Relaxed point defects in CaNi2Al (Pmma)

Each is one defect in a periodic cell, named by the atoms that it adds and removes. Nearby atoms may have rearranged, and its site needn't be the most stable one. Unless it was free, the lattice is the bulk crystal's, which may come from another functional.

One Ca vacancy (Al12Ca11Ni24), relaxed in r2SCAN:
47
Lattice="0 7.9312 -6.7263 5.0421 -3.9656 13.4525 0 7.9312 -26.9051" pbc="T T T"
Al 1.209 14.012 -29.125
Ni 0.038 13.887 -26.944
Ni 0.058 9.976 -26.849
Ca 1.299 11.93 -24.881
Al 1.267 9.925 -22.254
Ca 3.806 11.908 -22.074
Ni 1.24 11.917 -20.874
Ni 1.281 7.973 -20.823
Ni 2.564 9.969 -20.132
Ca 1.246 8.06 -18.105
Al 3.89 9.906 -17.998
Al 1.278 5.965 -15.525
Al 1.374 9.942 -15.454
Ca 3.797 7.872 -15.413
Ni 1.267 7.926 -14.129
Ni 2.574 5.924 -13.379
Ni 0.021 5.955 -13.399
Ni 3.818 7.937 -12.651
Ni 4.04 3.983 -12.554
Ca 1.296 3.983 -11.411
Ca 1.296 7.923 -11.379
Al 3.919 5.962 -11.273
Ca 3.84 4.008 -8.815
Al 1.241 6.008 -8.703
Ca 3.803 7.971 -8.695
Ni 1.393 4.002 -7.376
Ni 1.326 7.934 -7.057
Ni 0.015 2.021 -6.715
Ni 2.577 1.965 -6.666
Ni 5.017 5.989 -6.703
Ni 0.057 5.902 -6.633
Al 2.581 5.973 -6.234
Ni 3.812 3.939 -6.067
Al 3.868 2.002 -4.589
Ca 1.247 3.832 -4.577
Ni 1.039 6.985 -4.545
Al 1.3 1.914 -1.999
Ca 3.807 4 -2.027
Ni 1.298 4.028 -0.826
Ni 2.559 2.065 0.039
Ni 3.84 4.003 0.741
Ni 3.698 0.085 0.799
Al 3.748 2.032 2.163
Ca 3.773 -0.018 4.617
Ni 2.542 -1.956 6.645
Ni 3.754 0.014 7.463
Al 3.733 -1.969 8.829

One Ni vacancy (Al12Ca12Ni23), relaxed in r2SCAN:
47
Lattice="0 7.9312 -6.7263 5.0421 -3.9656 13.4525 0 7.9312 -26.9051" pbc="T T T"
Al 1.249 13.877 -28.986
Ni 1.201 11.875 -27.652
Ca 1.256 11.988 -24.846
Ca 3.78 11.879 -22.277
Al 1.332 9.913 -22.244
Ni 1.263 7.929 -20.899
Ni 1.295 11.9 -20.889
Ni 2.523 5.942 -20.157
Ni 0.002 9.925 -20.19
Ni 2.532 9.902 -20.16
Ca 1.261 7.916 -18.141
Al 3.757 9.948 -18.039
Ca 3.771 7.984 -15.557
Al 1.262 9.936 -15.587
Al 1.286 5.962 -15.516
Ni 1.292 7.957 -14.177
Ni 2.563 5.958 -13.48
Ni 0.002 5.957 -13.442
Al 4.981 5.959 -13.336
Ni 3.764 3.952 -12.816
Ni 3.761 7.967 -12.822
Ca 1.303 4.042 -11.413
Ca 1.308 7.85 -11.423
Al 1.207 5.954 -8.755
Ca 3.787 4.002 -8.747
Ca 3.795 7.913 -8.744
Ni 1.203 7.97 -7.455
Ni 1.269 3.967 -7.44
Ni 0.009 1.986 -6.726
Ni 2.518 2.008 -6.744
Ni 5.034 2.003 -6.711
Ni 2.531 5.968 -6.71
Ni 3.779 3.983 -5.973
Ca 1.269 4.011 -4.684
Al 3.728 1.987 -4.617
Al 3.839 5.966 -4.605
Al 1.339 1.982 -2.199
Ca 3.79 3.982 -2.006
Ni 2.488 1.991 0.025
Ni 3.791 0.011 0.745
Ni 3.791 3.964 0.771
Ca 1.266 -0.069 2.073
Al 3.738 1.973 2.111
Ca 3.788 -0.027 4.726
Ni 5.026 1.978 6.763
Ni 3.784 0.004 7.513
Al 3.837 -1.984 8.844

One Al vacancy (Al11Ca12Ni24), relaxed in r2SCAN:
47
Lattice="0 7.9312 -6.7263 5.0421 -3.9656 13.4525 0 7.9312 -26.9051" pbc="T T T"
Al 1.261 13.909 -28.979
Ni 1.261 11.889 -27.664
Ni 0.003 9.906 -26.918
Ni 0 13.875 -26.894
Ni 2.521 13.875 -26.894
Ca 1.261 11.86 -24.895
Ca 3.73 11.831 -22.213
Ni 1.261 7.938 -20.795
Ni 1.261 11.883 -20.825
Ni 0.059 9.911 -20.14
Ni 2.462 9.911 -20.14
Ca 1.261 7.919 -18.099
Al 3.755 9.925 -18.087
Al 1.261 5.908 -15.592
Al 1.261 9.942 -15.558
Ca 3.783 7.931 -15.496
Ni 1.261 7.932 -14.237
Ni 0.014 5.949 -13.491
Ni 2.507 5.949 -13.491
Ni 3.764 3.96 -12.745
Ni 3.78 7.935 -12.744
Ca 1.261 3.963 -11.388
Al 3.719 5.947 -11.416
Ca 1.261 7.95 -11.446
Al 1.261 5.951 -8.835
Ca 3.833 7.866 -8.76
Ca 3.838 4.027 -8.74
Ni 1.261 3.976 -7.475
Ni 1.261 7.918 -7.475
Ni 2.522 1.989 -6.729
Ni 2.53 5.945 -6.729
Ni 3.795 3.96 -5.978
Ca 1.261 3.98 -4.702
Al 3.787 1.968 -4.61
Al 3.808 5.959 -4.635
Al 1.261 1.954 -2.12
Ca 3.78 3.965 -2.044
Ni 2.518 1.975 -0.013
Ni 3.799 -0.006 0.707
Ni 3.783 3.97 0.708
Ca 1.261 0.013 2.015
Al 3.844 1.981 2.037
Ca 3.725 0.062 4.712
Ni 5.041 -1.977 6.724
Ni 5.033 1.979 6.724
Ni 3.768 -0.006 7.474
Al 3.776 -1.998 8.842
